Relaxed structures from a DFT study of Re on Al's site at the top of the slip by 1/6[11-2] on (111) in Al (Fm-3m)

They can include metastable forms and reference structures, such as a clean host or a free molecule. Learned potentials proposed many of the starting structures, and made any amorphous part.

A guest at one site (Al119Re), relaxed in r2SCAN with the slip held:
120
Lattice="8.4746 -4.8928 0 0 9.7857 0 -0.5367 1.3211 23.1766" pbc="T T T"
Al 5.65 -1.63 1.104
Al 1.414 0.816 1.107
Al 4.237 0.817 1.107
Al 7.063 0.815 1.105
Al -0.001 3.262 1.102
Al 2.825 3.259 1.106
Al 5.651 3.263 1.1
Al 1.414 5.709 1.107
Al 4.235 5.709 1.107
Al 7.061 5.708 1.108
Al 0 8.156 1.106
Al 2.824 8.153 1.102
Al 4.233 -0.815 3.421
Al 7.06 -0.815 3.418
Al 0.004 1.633 3.419
Al 2.826 1.631 3.448
Al 5.647 1.635 3.423
Al 1.411 4.073 3.42
Al 4.238 4.074 3.419
Al 7.064 4.078 3.418
Al -0.001 6.525 3.408
Al 2.825 6.523 3.419
Al 5.649 6.522 3.408
Al 1.418 8.971 3.418
Al 7.054 -2.447 5.723
Al 5.642 0.006 5.729
Al 7.069 2.452 5.733
Al -0.01 4.9 5.725
Al 2.826 4.882 5.726
Al 5.658 4.895 5.731
Al 1.408 7.332 5.723
Al 4.238 7.326 5.727
Al 0.006 9.791 5.725
Al 2.825 0.003 5.767
Al 1.415 2.447 5.768
Al 4.241 2.449 5.773
Al 5.615 -1.614 8.042
Al -0.06 3.297 8.009
Al 5.709 3.296 8.041
Al 1.41 5.669 8.04
Al 2.824 8.085 8.009
Al 1.44 0.832 8.09
Al 4.203 0.842 8.093
Al 7.018 0.846 8.056
Al 2.831 3.219 8.092
Al 4.241 5.654 8.056
Al 7.103 5.73 8.052
Al 0.038 8.179 8.054
Al 4.198 -0.782 10.303
Al 7.066 -0.81 10.336
Re 2.808 1.621 10.293
Al 0.081 1.664 10.34
Al 1.421 4.027 10.302
Al -0.008 6.547 10.347
Al 2.831 6.525 10.336
Al 5.667 6.506 10.349
Al 1.481 9.022 10.34
Al 5.557 1.644 10.369
Al 4.203 3.991 10.369
Al 7.068 4.081 10.364
Al 3.69 0.531 12.615
Al 2.304 2.93 12.614
Al 5.082 -1.926 12.679
Al 7.898 -1.949 12.721
Al 0.894 0.515 12.693
Al 6.522 0.512 12.712
Al 7.952 2.964 12.725
Al 0.873 5.366 12.677
Al 3.706 5.394 12.712
Al 6.543 5.404 12.725
Al 2.262 7.815 12.723
Al 5.155 2.975 12.761
Al 7.938 -3.57 15.037
Al 3.697 -1.119 15.012
Al 6.522 -1.119 15.022
Al 2.289 1.321 14.976
Al 5.102 1.316 15.014
Al 7.941 1.323 15.019
Al 0.88 3.762 15.01
Al 3.691 3.76 15.015
Al 6.538 3.773 15.049
Al 2.292 6.209 15.023
Al 5.115 6.215 15.019
Al 0.878 8.66 15.04
Al 6.525 -2.754 17.337
Al 2.289 -0.306 17.331
Al 5.112 -0.31 17.341
Al 7.942 -0.309 17.33
Al 0.879 2.135 17.331
Al 3.695 2.133 17.322
Al 6.524 2.132 17.338
Al 2.289 4.583 17.34
Al 5.108 4.585 17.339
Al 0.877 7.028 17.338
Al 3.702 7.031 17.33
Al 7.94 4.584 17.352
Al 5.112 -1.939 19.653
Al 7.938 -1.942 19.651
Al 0.876 0.506 19.658
Al 3.699 0.508 19.656
Al 6.528 0.506 19.654
Al 2.289 2.95 19.654
Al 5.109 2.949 19.652
Al 7.938 2.95 19.653
Al 0.878 5.398 19.656
Al 3.702 5.401 19.655
Al 6.523 5.399 19.655
Al 2.288 7.846 19.65
Al 7.937 -3.571 21.968
Al 3.702 -1.126 21.964
Al 6.525 -1.127 21.967
Al 2.29 1.323 21.97
Al 5.114 1.322 21.966
Al 7.937 1.321 21.969
Al 0.877 3.768 21.962
Al 3.7 3.769 21.963
Al 6.525 3.767 21.965
Al 2.287 6.214 21.969
Al 5.112 6.214 21.969
Al 0.875 8.659 21.965

A guest at one site (Al119Re), relaxed in r2SCAN with the slip held:
120
Lattice="8.4746 -4.8928 0 0 9.7857 0 -0.5367 1.3211 23.1766" pbc="T T T"
Al 5.648 -1.63 1.11
Al 1.413 0.815 1.141
Al 4.234 0.82 1.116
Al 7.062 0.816 1.101
Al -0.001 3.257 1.112
Al 2.826 3.258 1.112
Al 5.652 3.263 1.11
Al 1.411 5.707 1.111
Al 4.236 5.708 1.102
Al 7.066 5.711 1.113
Al 0.006 8.156 1.112
Al 2.82 8.156 1.112
Al 4.229 -0.811 3.416
Al 7.054 -0.811 3.418
Al 5.658 1.636 3.418
Al 1.412 4.067 3.414
Al 4.245 4.081 3.416
Al 7.071 4.083 3.415
Al -0.001 6.515 3.418
Al 2.824 6.513 3.419
Al 5.642 6.527 3.418
Al 0.001 1.631 3.462
Al 2.826 1.632 3.462
Al 1.412 8.972 3.461
Al 7.011 -2.42 5.72
Al 5.611 0.022 5.736
Al 4.292 2.478 5.717
Al 7.099 2.47 5.74
Al -0.002 4.849 5.737
Al 2.823 4.847 5.736
Al 5.689 4.914 5.739
Al 1.409 7.282 5.719
Al 4.198 7.359 5.738
Al 2.789 0.022 5.784
Al 1.414 2.405 5.783
Al 0.04 9.809 5.791
Al 5.648 -1.637 8.02
Re 1.432 0.827 8.03
Al 4.171 0.815 8.019
Al 7.058 0.818 8.026
Al 0.032 3.197 8.022
Al 2.792 3.203 8.019
Al 5.651 3.263 8.026
Al 1.406 5.71 8.02
Al 4.238 5.704 8.026
Al 7.133 5.701 8.035
Al 0.029 8.22 8.035
Al 2.784 8.215 8.022
Al 4.302 -0.855 10.333
Al 7.104 -0.828 10.304
Al 0.033 1.607 10.278
Al 2.797 1.614 10.273
Al 5.606 1.607 10.317
Al 4.196 4.053 10.317
Al 1.411 4.154 10.333
Al 5.692 6.493 10.321
Al -0.005 6.577 10.321
Al 2.834 6.568 10.305
Al 1.408 9.01 10.279
Al 6.994 4.037 10.365
Al 5.124 -1.948 12.713
Al 7.944 -1.946 12.699
Al 0.864 0.499 12.672
Al 3.696 0.508 12.673
Al 6.524 0.505 12.693
Al 2.289 2.947 12.673
Al 7.936 2.946 12.74
Al 5.126 2.958 12.712
Al 0.876 5.413 12.714
Al 3.698 5.398 12.693
Al 6.519 5.4 12.737
Al 2.286 7.853 12.701
Al 7.941 -3.573 15.027
Al 3.7 -1.122 15.025
Al 6.529 -1.121 15.023
Al 2.285 1.319 15.002
Al 5.111 1.319 15.025
Al 7.937 1.317 15.036
Al 0.88 3.766 15.025
Al 3.697 3.768 15.025
Al 6.523 3.766 15.046
Al 2.292 6.214 15.023
Al 5.108 6.215 15.035
Al 0.877 8.663 15.028
Al 6.525 -2.756 17.342
Al 2.288 -0.307 17.342
Al 5.114 -0.309 17.342
Al 7.942 -0.312 17.345
Al 0.879 2.135 17.34
Al 3.696 2.134 17.337
Al 6.524 2.134 17.344
Al 2.29 4.584 17.342
Al 5.11 4.583 17.346
Al 7.937 4.583 17.35
Al 0.876 7.028 17.341
Al 3.7 7.034 17.342
Al 5.113 -1.943 19.66
Al 7.939 -1.942 19.655
Al 0.877 0.508 19.661
Al 3.702 0.507 19.658
Al 6.525 0.505 19.661
Al 2.289 2.953 19.654
Al 5.112 2.951 19.657
Al 7.937 2.951 19.658
Al 0.875 5.398 19.662
Al 3.699 5.398 19.661
Al 6.524 5.399 19.662
Al 2.289 7.846 19.657
Al 7.939 -3.571 21.974
Al 3.701 -1.124 21.971
Al 6.524 -1.126 21.968
Al 2.286 1.322 21.974
Al 5.115 1.32 21.972
Al 7.939 1.321 21.974
Al 0.876 3.764 21.973
Al 3.702 3.769 21.968
Al 6.525 3.769 21.972
Al 2.287 6.215 21.974
Al 5.112 6.214 21.975
Al 0.875 8.658 21.969

A guest at one site (Al119Re), relaxed in r2SCAN with the slip held:
120
Lattice="8.4746 -4.8928 0 0 9.7857 0 -0.5367 1.3211 23.1766" pbc="T T T"
Al 5.64 -1.626 1.108
Al 4.227 0.822 1.108
Al 7.053 0.821 1.108
Al 5.659 3.267 1.11
Al 1.413 5.696 1.105
Al 4.246 5.713 1.108
Al 7.072 5.714 1.107
Al 0 8.144 1.108
Al 2.825 8.143 1.108
Al 1.412 0.815 1.153
Al 0 3.263 1.153
Al 2.826 3.263 1.154
Al 4.197 -0.794 3.426
Al 7.008 -0.784 3.406
Al 5.61 1.655 3.426
Al 4.292 4.109 3.407
Al 7.102 4.099 3.428
Al -0.001 6.477 3.426
Al 2.825 6.476 3.426
Al 5.689 6.548 3.427
Al 1.412 8.907 3.406
Al 0.038 1.653 3.471
Al 2.789 1.652 3.471
Al 1.413 4.036 3.47
Al 7.135 -2.447 5.716
Al 5.651 -0.001 5.716
Al 2.789 0.064 5.715
Re 1.411 2.445 5.697
Al 4.166 2.447 5.713
Al 7.062 2.447 5.717
Al 0.038 4.83 5.715
Al 2.79 4.83 5.712
Al 5.648 4.892 5.718
Al 1.412 7.341 5.716
Al 4.237 7.339 5.718
Al 0.035 9.849 5.716
Al 0.038 3.238 7.949
Al 2.785 3.238 7.948
Al 5.69 -1.66 8.005
Al 4.293 0.784 8.021
Al 7.104 0.794 8.003
Al 1.411 0.86 7.95
Al 5.609 3.24 8.007
Al 4.198 5.685 8.006
Al 7.009 5.678 8.023
Al 1.413 5.772 8.022
Al -0.004 8.205 8.006
Al 2.827 8.202 8.004
Al 4.244 -0.824 10.327
Al 7.074 -0.82 10.328
Al -0.001 1.63 10.276
Al 2.827 1.63 10.274
Al 5.656 1.633 10.332
Al 1.413 4.079 10.276
Al 4.221 4.067 10.344
Al 7.055 4.073 10.334
Al -0.003 6.535 10.327
Al 2.829 6.529 10.332
Al 5.642 6.52 10.333
Al 1.415 8.984 10.33
Al 7.938 -1.95 12.702
Al 5.114 -1.938 12.723
Al 0.868 0.509 12.704
Al 3.696 0.511 12.71
Al 6.528 0.506 12.715
Al 2.289 2.952 12.68
Al 5.117 2.951 12.73
Al 7.941 2.952 12.724
Al 0.88 5.394 12.71
Al 3.701 5.403 12.731
Al 6.521 5.395 12.725
Al 2.289 7.846 12.716
Al 7.937 -3.572 15.04
Al 3.7 -1.122 15.036
Al 6.528 -1.126 15.036
Al 2.286 1.325 15.033
Al 5.113 1.321 15.04
Al 7.942 1.319 15.039
Al 0.878 3.764 15.03
Al 3.695 3.764 15.037
Al 6.526 3.767 15.042
Al 2.288 6.215 15.04
Al 5.113 6.215 15.045
Al 0.876 8.662 15.035
Al 2.288 -0.309 17.347
Al 7.94 -0.311 17.345
Al 2.287 4.584 17.346
Al 7.938 4.583 17.35
Al 6.526 -2.756 17.353
Al 5.114 -0.312 17.351
Al 0.878 2.139 17.351
Al 3.701 2.137 17.35
Al 6.525 2.136 17.353
Al 5.111 4.582 17.351
Al 0.875 7.03 17.354
Al 3.699 7.029 17.353
Al 5.113 -1.941 19.666
Al 7.939 -1.94 19.668
Al 0.875 0.504 19.662
Al 3.701 0.506 19.664
Al 6.525 0.505 19.66
Al 2.286 2.954 19.667
Al 5.115 2.951 19.664
Al 7.94 2.952 19.667
Al 0.876 5.395 19.666
Al 3.701 5.399 19.66
Al 6.525 5.4 19.665
Al 2.287 7.846 19.666
Al 7.944 -3.57 21.979
Al 3.7 -1.125 21.968
Al 6.53 -1.124 21.98
Al 2.283 1.323 21.979
Al 5.11 1.323 21.977
Al 7.937 1.316 21.978
Al 0.876 3.767 22.008
Al 3.697 3.772 21.982
Al 6.526 3.768 21.968
Al 2.289 6.209 21.978
Al 5.115 6.215 21.977
Al 0.875 8.658 21.978

A guest at one site (Al119Re), relaxed in r2SCAN with the slip held:
120
Lattice="8.4746 -4.8928 0 0 9.7857 0 -0.5367 1.3211 23.1766" pbc="T T T"
Al 5.61 -1.609 1.118
Al 8.422 -1.6 1.099
Al 7.023 0.839 1.118
Al 5.702 3.293 1.1
Al 1.412 5.662 1.117
Al 4.237 5.661 1.118
Al 7.101 5.732 1.119
Al 2.825 8.094 1.099
Al 0.04 8.176 1.12
Al 1.449 0.838 1.167
Al 4.201 0.837 1.167
Al 2.825 3.22 1.166
Al 4.202 -0.755 3.407
Al 7.062 -0.816 3.405
Al 0.07 1.631 3.407
Re 2.825 1.63 3.409
Al 5.58 1.63 3.406
Al 1.448 4.017 3.406
Al 4.202 4.016 3.406
Al 7.063 4.078 3.406
Al 0 6.524 3.405
Al 2.825 6.524 3.405
Al 5.649 6.524 3.406
Al 1.448 9.032 3.407
Al 2.825 0.041 5.648
Al 1.448 2.425 5.646
Al 4.201 2.424 5.649
Al 7.101 -2.47 5.695
Al 5.703 -0.032 5.715
Al 7.024 2.422 5.696
Al 0.04 4.87 5.695
Al 5.61 4.873 5.694
Al 2.824 4.955 5.714
Al 1.412 7.386 5.695
Al 4.237 7.386 5.695
Al -0.052 9.755 5.714
Al 5.659 -1.636 8.014
Al 1.41 0.814 7.966
Al 4.239 0.813 7.967
Al 7.071 0.811 8.014
Al 0.01 3.257 8.014
Al 2.824 3.263 7.968
Al 5.64 3.256 8.015
Al 1.413 5.72 8.013
Al 4.237 5.718 8.014
Al 7.053 5.703 8.013
Al -0.009 8.151 8.015
Al 2.826 8.166 8.016
Al 4.239 -0.812 10.326
Al 7.064 -0.817 10.329
Al 0.005 1.629 10.325
Al 2.826 1.631 10.295
Al 5.644 1.627 10.329
Al 1.416 4.079 10.325
Al 4.23 4.076 10.329
Al 7.059 4.075 10.33
Al 0 6.527 10.339
Al 2.825 6.526 10.329
Al 5.651 6.521 10.339
Al 1.414 8.975 10.328
Al 5.112 -1.936 12.719
Al 7.936 -1.942 12.72
Al 0.873 0.504 12.726
Al 3.697 0.509 12.717
Al 6.527 0.508 12.722
Al 2.29 2.947 12.715
Al 5.113 2.952 12.722
Al 7.938 2.953 12.722
Al 0.879 5.396 12.722
Al 3.704 5.4 12.721
Al 6.526 5.398 12.724
Al 2.286 7.843 12.719
Al 7.937 -3.572 15.045
Al 3.7 -1.124 15.038
Al 6.526 -1.127 15.042
Al 2.29 1.323 15.044
Al 5.113 1.321 15.042
Al 7.938 1.32 15.043
Al 0.877 3.767 15.038
Al 3.7 3.769 15.038
Al 6.525 3.767 15.043
Al 2.288 6.214 15.045
Al 5.112 6.214 15.043
Al 0.875 8.66 15.042
Al 6.525 -2.757 17.356
Al 2.288 -0.312 17.352
Al 5.114 -0.31 17.354
Al 7.937 -0.31 17.351
Al 0.877 2.137 17.358
Al 3.698 2.138 17.358
Al 6.527 2.136 17.355
Al 2.288 4.58 17.356
Al 5.114 4.584 17.35
Al 7.937 4.585 17.356
Al 0.878 7.03 17.357
Al 3.699 7.03 17.356
Al 5.112 -1.941 19.661
Al 7.942 -1.939 19.672
Al 0.882 0.507 19.672
Al 3.696 0.508 19.671
Al 6.524 0.507 19.669
Al 2.288 2.951 19.7
Al 5.109 2.957 19.675
Al 7.938 2.953 19.66
Al 0.875 5.393 19.671
Al 3.701 5.393 19.671
Al 6.527 5.4 19.67
Al 2.288 7.844 19.67
Al 7.946 -3.567 21.974
Al 3.701 -1.137 21.976
Al 6.516 -1.121 21.976
Al 2.288 1.322 22.021
Al 5.105 1.327 21.974
Al 7.93 1.327 21.975
Al 0.876 3.768 22.021
Al 3.701 3.768 22.022
Al 6.534 3.772 21.978
Al 2.288 6.204 21.971
Al 5.121 6.218 21.976
Al 0.875 8.65 21.976

A guest at one site (Al119Re), relaxed in r2SCAN with the slip held:
120
Lattice="8.4746 -4.8928 0 0 9.7857 0 -0.5367 1.3211 23.1766" pbc="T T T"
Al 5.65 -1.63 1.098
Re 1.41 0.813 1.102
Al 4.168 0.816 1.099
Al 7.062 0.816 1.098
Al 0.036 3.202 1.098
Al 2.791 3.2 1.098
Al 5.65 3.262 1.099
Al 1.413 5.708 1.098
Al 4.238 5.708 1.099
Al 7.131 5.709 1.099
Al 0.035 8.215 1.099
Al 2.791 8.215 1.099
Al 0.036 1.611 3.337
Al 2.789 1.609 3.337
Al 1.413 9.011 3.339
Al 4.29 -0.846 3.406
Al 7.102 -0.838 3.386
Al 5.611 1.607 3.386
Al 7.009 4.046 3.404
Al 1.412 4.139 3.406
Al 4.197 4.056 3.385
Al 5.689 6.501 3.387
Al 0.001 6.57 3.387
Al 2.825 6.57 3.387
Al 7.071 -2.451 5.707
Al 2.826 -0.002 5.661
Al 5.659 -0.005 5.706
Al 1.412 2.447 5.661
Al 4.229 2.441 5.708
Al 7.055 2.442 5.706
Al -0.001 4.904 5.705
Al 2.825 4.903 5.706
Al 5.641 4.889 5.704
Al 1.413 7.349 5.709
Al 4.245 7.334 5.706
Al -0.001 9.785 5.66
Al 5.652 -1.633 8.013
Al 1.412 0.815 7.982
Al 4.233 0.813 8.009
Al 7.064 0.816 8.022
Al 0.004 3.26 8.011
Al 2.819 3.261 8.01
Al 5.647 3.26 8.013
Al 1.412 5.71 8.012
Al 4.237 5.708 8.022
Al 7.066 5.705 8.009
Al 0.001 8.159 8.012
Al 2.825 8.159 8.012
Al 4.236 -0.815 10.337
Al 7.062 -0.817 10.335
Al 0.003 1.631 10.331
Al 2.824 1.63 10.33
Al 5.65 1.631 10.332
Al 1.412 4.077 10.336
Al 4.236 4.075 10.334
Al 7.063 4.078 10.34
Al 0.002 6.524 10.334
Al 2.822 6.524 10.332
Al 5.65 6.524 10.335
Al 1.413 8.973 10.333
Al 5.113 -1.942 12.726
Al 7.94 -1.942 12.722
Al 0.877 0.508 12.728
Al 3.702 0.506 12.724
Al 6.525 0.505 12.725
Al 2.288 2.952 12.721
Al 5.115 2.952 12.724
Al 7.937 2.951 12.725
Al 0.875 5.398 12.728
Al 3.699 5.399 12.725
Al 6.524 5.399 12.728
Al 2.288 7.845 12.722
Al 3.701 -1.125 15.046
Al 6.524 -1.126 15.044
Al 2.286 1.322 15.05
Al 5.115 1.321 15.047
Al 7.94 1.321 15.049
Al 0.876 3.765 15.048
Al 3.702 3.768 15.042
Al 6.526 3.769 15.048
Al 2.287 6.215 15.049
Al 5.112 6.214 15.048
Al 0.875 8.659 15.045
Al 7.939 -3.571 15.051
Al 6.529 -2.754 17.363
Al 2.284 -0.309 17.362
Al 5.11 -0.308 17.36
Al 7.937 -0.314 17.361
Al 0.876 2.136 17.391
Al 3.697 2.14 17.365
Al 6.526 2.137 17.352
Al 2.289 4.578 17.361
Al 5.115 4.584 17.36
Al 7.944 4.584 17.363
Al 0.875 7.027 17.361
Al 3.699 7.029 17.351
Al 5.104 -1.936 19.668
Al 7.938 -1.939 19.716
Al 0.876 0.506 19.715
Al 3.692 0.511 19.668
Al 6.517 0.511 19.668
Al 7.938 2.942 19.668
Al 2.288 2.952 19.716
Al 5.122 2.956 19.67
Al 0.876 5.388 19.666
Al 3.708 5.403 19.668
Al 6.534 5.404 19.666
Al 2.289 7.834 19.669
Al 3.661 -1.103 21.986
Al 6.473 -1.095 21.966
Al -0.5 1.343 22.035
Al 2.251 1.343 22.036
Al 5.075 1.344 21.986
Al 7.938 1.275 21.985
Al 0.876 3.725 22.034
Al 3.753 3.798 21.968
Al 6.565 3.788 21.988
Al 2.288 6.168 21.986
Al 5.151 6.238 21.986
Al 0.876 8.6 21.966
